Relaxed structures from a DFT study of interstitial B at the Σ7 (321)[-111] symmetric tilt grain boundary in CsCl-type RuAl

They can include metastable forms and reference structures, such as a clean host or a free molecule. Learned potentials proposed many of the starting structures, and made any amorphous part.

A periodic cell (Al90BRu90), relaxed in r2SCAN with the first 24 atoms held:
181
Lattice="8.6113 -6.4441 0 6.889 6.4441 0 0 0 24.3946" pbc="T T T"
Ru 3.424 -1.049 1.202
Ru 8.591 -1.049 1.202
Ru 13.757 -1.049 1.202
Al 6.037 -1.088 1.291
Al 11.203 -1.088 1.291
Al 7.759 5.356 1.291
Al 5.936 -0.895 22.916
Al 11.103 -0.895 22.916
Al 7.659 5.549 22.916
Ru 3.324 -0.909 22.984
Ru 8.491 -0.909 22.984
Ru 13.658 -0.909 22.984
Al 4.276 -3.051 24.081
Al 9.443 -3.051 24.081
Al 5.999 3.393 24.081
Ru 6.864 -3.088 24.207
Ru 12.03 -3.088 24.207
Ru 8.586 3.356 24.207
Al 7.646 -5.486 24.324
Al 4.201 0.958 24.324
Al 9.368 0.958 24.324
Ru 1.652 1.001 24.379
Ru 6.818 1.001 24.379
Ru 11.985 1.001 24.379
Ru 8.748 -5.163 2.075
Ru 5.305 1.282 2.079
Ru 10.467 1.285 2.077
Al 2.754 1.276 2.185
Al 7.919 1.276 2.185
Al 13.083 1.278 2.173
Ru 5.099 -2.909 2.686
Al 7.684 -2.878 2.738
Ru 10.267 -2.912 2.685
Ru 6.822 3.531 2.685
Al 4.24 3.566 2.742
Al 9.408 3.566 2.746
Ru 1.735 -0.587 3.617
Al 4.328 -0.593 3.628
Ru 6.901 -0.586 3.62
Al 9.495 -0.588 3.622
Ru 12.067 -0.586 3.614
Al 14.661 -0.594 3.623
Ru 6.949 -4.712 4.431
Al 9.542 -4.721 4.466
Ru 3.515 1.731 4.451
Al 6.103 1.722 4.48
Ru 8.676 1.735 4.454
Al 11.265 1.727 4.469
Al 6.013 -2.445 5.149
Al 11.18 -2.442 5.141
Al 7.736 3.999 5.149
Ru 3.447 -2.436 5.172
Ru 8.614 -2.43 5.156
Ru 5.17 4.005 5.164
Al 2.609 -0.146 5.999
Ru 5.194 -0.143 6.005
Al 7.776 -0.139 6.004
Ru 10.359 -0.136 5.994
Al 12.942 -0.141 5.986
Ru 6.917 6.298 5.991
Al 7.792 -4.282 6.776
Ru 10.385 -4.285 6.815
Al 4.373 2.165 6.843
Ru 6.943 2.164 6.842
Al 9.536 2.162 6.846
Ru 12.1 2.163 6.828
Al 9.483 -1.979 7.539
Ru 12.071 -2.005 7.546
Al 4.309 -2.003 7.572
Ru 6.896 -2.002 7.563
Ru 8.623 4.428 7.563
Al 6.036 4.453 7.557
Al 0.892 0.271 8.363
Ru 3.488 0.301 8.371
Al 6.061 0.294 8.392
Ru 8.644 0.308 8.387
Al 11.222 0.296 8.367
Ru 13.807 0.307 8.356
Ru 8.656 -3.852 9.119
Al 6.103 -3.818 9.227
Al 11.292 -3.815 9.204
Ru 5.256 2.623 9.262
Al 7.851 2.62 9.258
Ru 10.41 2.593 9.275
Al 2.556 -1.591 9.898
Al 7.738 -1.568 9.909
Ru 10.338 -1.556 9.935
Al 12.883 -1.552 9.877
Ru 5.158 -1.572 9.976
Ru 6.876 4.865 9.971
Al 7.815 -5.668 10.666
Ru 1.852 0.778 10.704
Al 4.4 0.81 10.701
Al 9.525 0.754 10.744
Ru 6.999 0.801 10.783
Ru 12.143 0.814 10.762
Al 9.41 -3.544 11.385
Al 6.042 2.983 11.832
Al 11.196 2.997 11.828
Ru 6.865 -3.485 11.896
Ru 3.37 3.044 11.925
Ru 8.629 3.034 11.985
Al 6.144 -1.054 12.15
Al 7.823 5.468 12.136
Ru 13.791 -1.09 12.192
Ru 3.493 -1.032 12.202
Al 11.245 -1.001 12.164
Ru 8.701 -1.311 12.286
B 10.09 -2.944 13.302
Ru 6.905 1.03 13.395
Ru 12.068 1.048 13.397
Ru 1.726 1.191 13.359
Al 7.728 -5.384 13.465
Al 9.445 1.015 13.476
Al 4.294 1.109 13.478
Ru 5.019 -1.24 14.308
Ru 6.79 5.201 14.302
Al 2.414 -1.232 14.398
Ru 10.331 -1.188 14.438
Al 7.589 -1.169 14.468
Al 12.827 -1.199 14.458
Ru 8.66 -3.448 14.82
Al 6.067 -3.537 14.948
Ru 5.246 2.943 14.882
Al 7.818 2.882 14.938
Ru 10.386 2.923 14.863
Al 11.308 -3.545 15.094
Al 0.859 0.632 15.82
Ru 3.438 0.607 15.827
Al 6.007 0.621 15.846
Ru 13.809 0.652 15.841
Ru 8.615 0.623 15.864
Al 11.232 0.685 15.897
Al 4.223 -1.726 16.691
Ru 6.818 -1.727 16.68
Al 9.394 -1.728 16.724
Ru 12.018 -1.702 16.708
Al 5.969 4.734 16.695
Ru 8.546 4.721 16.662
Al 7.769 -3.983 17.401
Ru 10.326 -4.009 17.405
Al 4.328 2.448 17.38
Ru 6.888 2.442 17.386
Al 9.495 2.463 17.375
Ru 12.066 2.463 17.41
Ru 8.589 -6.31 18.214
Al 2.554 0.125 18.216
Ru 5.131 0.131 18.217
Al 7.713 0.126 18.233
Ru 10.3 0.136 18.227
Al 12.898 0.147 18.232
Ru 3.389 -2.18 19.062
Al 5.962 -2.172 19.078
Ru 8.558 -2.179 19.072
Al 11.128 -2.185 19.071
Ru 5.117 4.266 19.064
Al 7.684 4.261 19.056
Ru 6.869 -4.465 19.792
Al 9.457 -4.485 19.78
Ru 3.423 1.972 19.782
Al 6.013 1.962 19.767
Ru 8.591 1.977 19.78
Al 11.181 1.963 19.775
Ru 1.68 -0.348 20.604
Al 4.273 -0.325 20.602
Ru 6.845 -0.34 20.612
Al 9.44 -0.324 20.606
Ru 12.015 -0.346 20.607
Al 14.609 -0.324 20.6
Ru 5.05 -2.67 21.477
Al 7.62 -2.685 21.459
Ru 10.219 -2.672 21.477
Al 4.177 3.757 21.452
Ru 6.774 3.773 21.472
Al 9.343 3.758 21.453
Al 2.631 1.511 22.106
Al 7.798 1.517 22.108
Al 12.963 1.514 22.11
Ru 8.638 -4.926 22.187
Ru 5.194 1.521 22.184
Ru 10.358 1.521 22.185

A periodic cell (Al90BRu90), relaxed in r2SCAN with the first 24 atoms held:
181
Lattice="8.6113 -6.4441 0 6.889 6.4441 0 0 0 24.3946" pbc="T T T"
Ru 3.424 -1.049 1.202
Ru 8.591 -1.049 1.202
Ru 13.757 -1.049 1.202
Al 6.037 -1.088 1.291
Al 11.203 -1.088 1.291
Al 7.759 5.356 1.291
Al 5.936 -0.895 22.916
Al 11.103 -0.895 22.916
Al 7.659 5.549 22.916
Ru 3.324 -0.909 22.984
Ru 8.491 -0.909 22.984
Ru 13.658 -0.909 22.984
Al 4.276 -3.051 24.081
Al 9.443 -3.051 24.081
Al 5.999 3.393 24.081
Ru 6.864 -3.088 24.207
Ru 12.03 -3.088 24.207
Ru 8.586 3.356 24.207
Al 7.646 -5.486 24.324
Al 4.201 0.958 24.324
Al 9.368 0.958 24.324
Ru 1.652 1.001 24.379
Ru 6.818 1.001 24.379
Ru 11.985 1.001 24.379
Ru 8.756 -5.122 2.062
Ru 5.316 1.323 2.069
Ru 10.479 1.325 2.068
Al 2.764 1.32 2.172
Al 7.933 1.322 2.176
Al 13.096 1.323 2.17
Ru 5.095 -2.87 2.703
Ru 10.263 -2.869 2.696
Ru 6.817 3.573 2.704
Al 7.684 -2.838 2.753
Al 4.24 3.605 2.756
Al 9.406 3.604 2.756
Ru 1.741 -0.533 3.609
Al 4.335 -0.532 3.625
Ru 6.907 -0.526 3.612
Al 9.503 -0.528 3.624
Ru 12.075 -0.527 3.608
Al 14.67 -0.528 3.624
Ru 6.956 -4.641 4.439
Ru 3.513 1.796 4.442
Al 9.542 -4.659 4.451
Al 6.105 1.788 4.48
Ru 8.679 1.8 4.454
Al 11.27 1.788 4.475
Al 6.024 -2.367 5.149
Al 11.191 -2.368 5.14
Ru 3.454 -2.365 5.167
Ru 8.624 -2.359 5.162
Ru 5.183 4.085 5.163
Al 7.746 4.074 5.157
Al 2.624 -0.063 5.994
Ru 5.207 -0.06 5.999
Al 7.789 -0.057 6.005
Ru 10.373 -0.055 5.998
Al 12.964 -0.04 5.987
Ru 6.934 6.389 5.997
Al 7.821 -4.185 6.816
Ru 10.385 -4.2 6.789
Al 4.392 2.252 6.822
Ru 6.954 2.253 6.842
Ru 12.121 2.262 6.83
Al 9.549 2.256 6.852
Al 4.326 -1.904 7.543
Al 9.498 -1.894 7.537
Ru 12.104 -1.88 7.527
Al 6.058 4.56 7.546
Ru 6.919 -1.912 7.563
Ru 8.639 4.54 7.564
Al 0.905 0.401 8.385
Ru 3.498 0.389 8.38
Al 6.069 0.388 8.38
Ru 8.668 0.408 8.397
Al 11.255 0.426 8.364
Ru 13.841 0.436 8.381
Al 11.414 -3.74 9.024
Al 6.151 -3.7 9.246
Al 7.895 2.741 9.242
Ru 8.726 -3.693 9.268
Ru 5.309 2.737 9.267
Ru 10.455 2.739 9.278
Al 2.527 -1.451 9.896
Ru 10.373 -1.464 9.938
Al 7.695 -1.432 9.871
Al 12.898 -1.422 9.854
Ru 5.129 -1.467 9.956
Ru 6.87 4.986 9.961
Al 7.808 -5.509 10.724
B 10.17 -3.361 10.73
Al 4.364 0.942 10.702
Al 9.54 0.96 10.718
Ru 1.801 1.019 10.783
Ru 6.96 0.983 10.786
Ru 12.149 0.971 10.79
Al 6.015 3.111 12.015
Al 11.201 3.105 12.005
Ru 6.876 -3.351 12.107
Ru 11.866 -3.267 12.061
Ru 13.737 -0.966 12.148
Ru 3.447 -0.933 12.148
Al 6.061 -0.926 12.116
Ru 8.588 -0.919 12.111
Al 11.178 -0.845 12.146
Ru 8.609 3.116 12.06
Al 7.768 5.521 12.127
Al 9.374 -3.25 12.793
Ru 6.911 1.04 13.402
Ru 12.082 1.057 13.434
Al 7.751 -5.432 13.535
Ru 1.75 0.972 13.472
Al 9.47 1.028 13.497
Al 4.301 1.057 13.493
Ru 5.052 -1.353 14.282
Ru 10.247 -1.343 14.325
Ru 6.768 5.073 14.289
Al 2.435 -1.363 14.371
Al 7.631 -1.357 14.359
Al 12.77 -1.314 14.392
Ru 10.384 2.842 14.923
Ru 5.212 2.856 14.913
Al 6.058 -3.611 15.007
Al 11.227 -3.625 15.007
Al 7.806 2.82 14.972
Ru 8.604 -3.638 15.075
Ru 3.428 0.518 15.839
Al 5.996 0.519 15.826
Ru 8.582 0.524 15.831
Al 0.832 0.489 15.855
Al 11.165 0.526 15.859
Ru 13.75 0.524 15.861
Al 4.235 -1.789 16.682
Ru 6.823 -1.79 16.667
Al 9.403 -1.778 16.701
Ru 11.995 -1.803 16.683
Ru 8.549 4.637 16.67
Al 5.958 4.659 16.691
Al 7.725 -4.075 17.446
Ru 10.316 -4.082 17.41
Al 4.307 2.37 17.374
Ru 6.868 2.366 17.384
Al 9.469 2.369 17.375
Ru 12.029 2.368 17.405
Ru 8.575 -6.384 18.233
Al 2.548 0.062 18.22
Ru 5.13 0.067 18.22
Al 7.713 0.07 18.217
Ru 10.293 0.069 18.229
Al 12.878 0.065 18.232
Ru 3.383 -2.237 19.056
Al 5.955 -2.242 19.06
Ru 8.55 -2.23 19.069
Al 11.12 -2.239 19.068
Ru 5.105 4.204 19.064
Al 7.675 4.2 19.059
Ru 6.86 -4.521 19.801
Al 9.453 -4.528 19.782
Ru 3.426 1.925 19.781
Al 6.015 1.915 19.771
Ru 8.588 1.928 19.779
Al 11.175 1.917 19.78
Ru 1.676 -0.387 20.601
Al 4.267 -0.371 20.602
Ru 6.84 -0.386 20.599
Al 9.434 -0.366 20.607
Ru 12.008 -0.387 20.606
Al 14.6 -0.372 20.607
Ru 5.053 -2.696 21.48
Al 7.622 -2.71 21.462
Ru 10.221 -2.699 21.481
Al 4.178 3.734 21.461
Ru 6.776 3.745 21.479
Al 9.345 3.734 21.457
Al 2.625 1.485 22.101
Al 7.789 1.485 22.101
Al 12.954 1.488 22.112
Ru 8.633 -4.948 22.183
Ru 5.189 1.496 22.18
Ru 10.352 1.498 22.182

A periodic cell (Al90BRu90), relaxed in r2SCAN with the first 24 atoms held:
181
Lattice="8.6113 -6.4441 0 6.889 6.4441 0 0 0 24.3946" pbc="T T T"
Ru 3.424 -1.049 1.202
Ru 8.591 -1.049 1.202
Ru 13.757 -1.049 1.202
Al 6.037 -1.088 1.291
Al 11.203 -1.088 1.291
Al 7.759 5.356 1.291
Al 5.936 -0.895 22.916
Al 11.103 -0.895 22.916
Al 7.659 5.549 22.916
Ru 3.324 -0.909 22.984
Ru 8.491 -0.909 22.984
Ru 13.658 -0.909 22.984
Al 4.276 -3.051 24.081
Al 9.443 -3.051 24.081
Al 5.999 3.393 24.081
Ru 6.864 -3.088 24.207
Ru 12.03 -3.088 24.207
Ru 8.586 3.356 24.207
Al 7.646 -5.486 24.324
Al 4.201 0.958 24.324
Al 9.368 0.958 24.324
Ru 1.652 1.001 24.379
Ru 6.818 1.001 24.379
Ru 11.985 1.001 24.379
Ru 8.743 -5.11 2.066
Ru 5.304 1.334 2.067
Ru 10.471 1.338 2.066
Al 2.751 1.328 2.164
Al 7.922 1.33 2.175
Al 13.086 1.333 2.173
Ru 5.076 -2.857 2.706
Ru 10.241 -2.859 2.698
Ru 6.797 3.582 2.704
Al 7.664 -2.83 2.758
Al 4.219 3.614 2.754
Al 9.386 3.613 2.758
Ru 1.719 -0.518 3.609
Al 4.316 -0.516 3.63
Ru 6.886 -0.514 3.612
Al 9.48 -0.512 3.624
Ru 12.051 -0.512 3.608
Al 14.648 -0.511 3.621
Ru 3.48 1.81 4.432
Ru 6.927 -4.625 4.453
Al 9.516 -4.64 4.468
Al 6.074 1.801 4.479
Ru 8.651 1.816 4.455
Al 11.243 1.803 4.479
Al 11.152 -2.351 5.131
Ru 3.423 -2.349 5.165
Al 5.991 -2.348 5.157
Ru 8.586 -2.34 5.165
Ru 5.145 4.105 5.156
Al 7.711 4.093 5.151
Al 2.583 -0.04 5.992
Ru 5.172 -0.041 6.006
Al 7.748 -0.034 6.009
Ru 10.327 -0.033 5.999
Al 12.913 -0.03 5.992
Ru 6.889 6.413 5.993
Ru 10.353 -4.163 6.82
Al 7.796 -4.145 6.845
Al 4.32 2.274 6.784
Ru 6.903 2.277 6.844
Ru 12.083 2.282 6.84
Al 9.512 2.28 6.859
Al 4.274 -1.872 7.547
Al 9.432 -1.869 7.542
Ru 12.019 -1.882 7.526
Al 5.996 4.587 7.527
Ru 6.866 -1.879 7.574
Ru 8.589 4.559 7.555
Al 0.862 0.445 8.36
Ru 3.45 0.442 8.37
Al 6.029 0.406 8.409
Ru 8.603 0.446 8.406
Al 11.172 0.441 8.368
Ru 13.79 0.47 8.365
Al 11.247 -3.675 9.208
Ru 5.18 2.754 9.2
Al 7.835 2.757 9.221
Al 6.129 -3.68 9.253
Ru 8.69 -3.667 9.302
Ru 10.423 2.765 9.296
Al 12.746 -1.286 9.778
Al 2.487 -1.417 9.876
Al 7.622 -1.39 9.904
Ru 10.228 -1.421 9.947
Ru 6.843 4.995 9.919
Ru 5.081 -1.457 9.967
Al 7.771 -5.485 10.71
Al 4.314 0.917 10.669
Al 9.462 0.996 10.727
Ru 1.761 0.985 10.778
Ru 12.081 1.007 10.8
Ru 6.891 1.08 10.862
B 5.389 3.795 10.9
Ru 3.594 3.046 11.987
Ru 6.913 -3.328 12.091
Al 9.531 -3.337 12.107
Ru 3.45 -0.957 12.131
Al 11.258 -0.961 12.106
Ru 13.787 -0.967 12.095
Al 6.087 -0.925 12.111
Ru 8.643 -0.932 12.129
Ru 8.652 3.139 12.146
Al 7.779 5.542 12.118
Al 11.242 3.104 12.2
Al 6.193 3.16 12.811
Ru 1.838 1.016 13.409
Ru 12.153 0.984 13.42
Al 7.837 -5.437 13.487
Ru 7.014 0.932 13.488
Al 4.407 0.999 13.516
Al 9.567 1.008 13.511
Ru 5.112 -1.4 14.274
Ru 10.281 -1.407 14.275
Ru 6.88 5.093 14.327
Al 2.514 -1.367 14.386
Al 7.671 -1.412 14.367
Al 12.867 -1.383 14.371
Ru 8.714 -3.637 14.933
Al 6.133 -3.654 14.967
Al 11.282 -3.654 15.015
Al 7.858 2.792 15.027
Ru 10.432 2.811 14.952
Ru 5.229 2.788 15.052
Ru 3.477 0.497 15.848
Ru 8.648 0.482 15.847
Al 11.22 0.479 15.832
Ru 13.809 0.502 15.834
Al 0.899 0.509 15.853
Al 6.049 0.463 15.861
Al 4.286 -1.808 16.685
Ru 6.873 -1.832 16.668
Al 9.452 -1.818 16.685
Ru 12.041 -1.819 16.667
Al 6.011 4.642 16.698
Ru 8.6 4.626 16.685
Al 7.789 -4.096 17.38
Ru 10.351 -4.097 17.409
Al 4.328 2.345 17.436
Ru 6.914 2.338 17.41
Al 9.512 2.347 17.387
Ru 12.078 2.344 17.387
Ru 8.613 -6.393 18.228
Ru 5.169 0.04 18.234
Al 7.752 0.041 18.224
Ru 10.336 0.046 18.223
Al 12.92 0.05 18.216
Al 2.587 0.05 18.227
Ru 3.417 -2.253 19.062
Al 5.986 -2.261 19.06
Ru 8.583 -2.254 19.058
Al 11.155 -2.257 19.062
Ru 5.14 4.197 19.067
Al 7.708 4.186 19.067
Ru 6.896 -4.532 19.781
Al 9.483 -4.541 19.782
Ru 3.447 1.91 19.799
Al 6.038 1.903 19.782
Ru 8.62 1.909 19.786
Al 11.209 1.903 19.771
Ru 1.697 -0.399 20.603
Al 4.287 -0.385 20.608
Ru 6.863 -0.399 20.603
Al 9.455 -0.385 20.603
Ru 12.03 -0.397 20.599
Al 14.622 -0.38 20.607
Ru 5.073 -2.709 21.481
Al 7.641 -2.717 21.458
Ru 10.239 -2.705 21.482
Al 4.196 3.727 21.462
Ru 6.795 3.736 21.483
Al 9.363 3.726 21.459
Al 2.632 1.481 22.108
Al 7.803 1.479 22.102
Al 12.97 1.479 22.1
Ru 8.642 -4.952 22.182
Ru 5.201 1.49 22.184
Ru 10.368 1.49 22.179

A periodic cell (Al90BRu90), relaxed in r2SCAN with the first 24 atoms held:
181
Lattice="8.6113 -6.4441 0 6.889 6.4441 0 0 0 24.3946" pbc="T T T"
Ru 3.424 -1.049 1.202
Ru 8.591 -1.049 1.202
Ru 13.757 -1.049 1.202
Al 6.037 -1.088 1.291
Al 11.203 -1.088 1.291
Al 7.759 5.356 1.291
Al 5.936 -0.895 22.916
Al 11.103 -0.895 22.916
Al 7.659 5.549 22.916
Ru 3.324 -0.909 22.984
Ru 8.491 -0.909 22.984
Ru 13.658 -0.909 22.984
Al 4.276 -3.051 24.081
Al 9.443 -3.051 24.081
Al 5.999 3.393 24.081
Ru 6.864 -3.088 24.207
Ru 12.03 -3.088 24.207
Ru 8.586 3.356 24.207
Al 7.646 -5.486 24.324
Al 4.201 0.958 24.324
Al 9.368 0.958 24.324
Ru 1.652 1.001 24.379
Ru 6.818 1.001 24.379
Ru 11.985 1.001 24.379
Ru 8.754 -5.127 2.067
Ru 5.31 1.316 2.071
Ru 10.477 1.318 2.07
Al 2.76 1.314 2.177
Al 7.928 1.314 2.178
Al 13.093 1.314 2.175
Ru 5.092 -2.877 2.699
Ru 10.26 -2.875 2.699
Ru 6.816 3.566 2.702
Al 7.681 -2.845 2.752
Al 4.237 3.599 2.754
Al 9.402 3.598 2.753
Ru 1.734 -0.54 3.609
Al 4.328 -0.541 3.624
Ru 6.902 -0.537 3.614
Al 9.497 -0.537 3.625
Ru 12.067 -0.537 3.612
Al 14.659 -0.541 3.616
Ru 6.951 -4.652 4.447
Al 9.541 -4.663 4.466
Ru 3.509 1.788 4.451
Al 6.101 1.78 4.477
Ru 8.677 1.791 4.453
Al 11.266 1.778 4.475
Al 6.011 -2.382 5.149
Al 11.18 -2.378 5.147
Ru 3.446 -2.376 5.168
Ru 8.613 -2.37 5.164
Ru 5.168 4.071 5.164
Al 7.736 4.064 5.153
Al 2.603 -0.075 5.987
Ru 5.194 -0.068 5.996
Al 7.779 -0.064 5.999
Ru 10.363 -0.066 6.001
Al 12.943 -0.064 5.995
Ru 6.909 6.376 5.978
Al 7.814 -4.199 6.838
Ru 10.385 -4.198 6.817
Al 4.375 2.248 6.841
Ru 6.946 2.243 6.84
Ru 12.106 2.24 6.836
Al 9.541 2.244 6.852
Al 4.314 -1.908 7.548
Ru 6.904 -1.917 7.546
Al 9.483 -1.901 7.548
Al 6.039 4.547 7.541
Ru 12.072 -1.91 7.552
Ru 8.628 4.518 7.564
Al 0.863 0.37 8.316
Ru 3.465 0.393 8.356
Al 6.065 0.379 8.369
Ru 8.65 0.398 8.386
Al 11.216 0.379 8.392
Ru 13.802 0.402 8.381
Al 6.158 -3.721 9.217
Ru 8.708 -3.706 9.245
Al 11.324 -3.706 9.185
Ru 5.282 2.744 9.25
Al 7.875 2.733 9.246
Ru 10.447 2.722 9.28
Al 2.533 -1.472 9.902
Al 7.691 -1.462 9.882
Al 12.847 -1.441 9.881
Ru 5.151 -1.513 9.956
Ru 10.296 -1.493 9.975
Ru 6.85 4.98 9.961
Al 4.496 0.869 10.565
Al 7.773 -5.5 10.711
Ru 1.712 0.948 10.658
Al 9.548 0.926 10.71
Ru 7.012 0.947 10.783
Ru 12.136 0.987 10.791
Al 9.456 -3.375 11.963
Al 6.059 3.074 11.955
Ru 3.441 3.16 11.998
Al 11.201 3.154 12.005
Ru 6.883 -3.319 12.052
Ru 13.787 -0.966 12.148
Al 6.062 -0.913 12.13
Al 11.222 -0.865 12.128
Ru 3.441 -0.833 12.137
B 3.07 1.172 12.094
Ru 8.624 3.094 12.061
Al 7.793 5.516 12.12
Ru 8.621 -0.964 12.152
Ru 6.976 1.044 13.416
Ru 12.101 1.066 13.414
Al 7.741 -5.38 13.494
Ru 1.682 1.046 13.521
Al 9.514 1.042 13.502
Al 4.471 0.98 13.646
Ru 5.088 -1.412 14.301
Ru 10.222 -1.37 14.283
Ru 6.783 5.105 14.282
Al 2.466 -1.342 14.356
Al 7.613 -1.335 14.381
Al 12.77 -1.32 14.373
Ru 8.69 -3.575 14.95
Ru 5.259 2.877 14.947
Ru 10.425 2.854 14.923
Al 6.132 -3.623 15.004
Al 11.29 -3.608 15.041
Al 7.844 2.839 14.973
Ru 8.615 0.526 15.834
Al 11.182 0.519 15.836
Ru 13.772 0.527 15.835
Al 0.833 0.512 15.895
Ru 3.432 0.522 15.861
Al 6.028 0.512 15.853
Al 4.258 -1.778 16.7
Ru 6.852 -1.79 16.685
Al 9.428 -1.777 16.699
Ru 12.019 -1.781 16.674
Ru 8.574 4.649 16.662
Al 5.986 4.673 16.698
Al 7.769 -4.067 17.382
Ru 10.335 -4.07 17.413
Al 4.329 2.383 17.381
Ru 6.894 2.372 17.386
Al 9.492 2.378 17.374
Ru 12.056 2.372 17.392
Ru 8.585 -6.371 18.24
Al 2.558 0.065 18.232
Ru 5.147 0.075 18.229
Al 7.734 0.078 18.223
Ru 10.314 0.075 18.224
Al 12.898 0.078 18.223
Ru 3.395 -2.234 19.061
Al 5.965 -2.237 19.064
Ru 8.563 -2.23 19.064
Al 11.135 -2.232 19.063
Ru 5.119 4.214 19.062
Al 7.69 4.208 19.055
Ru 6.88 -4.511 19.784
Al 9.468 -4.522 19.783
Ru 3.438 1.931 19.781
Al 6.029 1.923 19.772
Ru 8.604 1.934 19.78
Al 11.193 1.92 19.774
Ru 1.683 -0.385 20.604
Al 4.275 -0.367 20.606
Ru 6.851 -0.382 20.601
Al 9.443 -0.364 20.604
Ru 12.017 -0.382 20.602
Al 14.606 -0.366 20.61
Ru 5.06 -2.696 21.479
Al 7.629 -2.708 21.46
Ru 10.228 -2.695 21.479
Al 4.185 3.736 21.458
Ru 6.783 3.748 21.476
Al 9.351 3.736 21.459
Al 2.631 1.489 22.1
Al 7.797 1.49 22.101
Al 12.963 1.489 22.102
Ru 8.639 -4.944 22.184
Ru 5.195 1.499 22.181
Ru 10.361 1.5 22.182
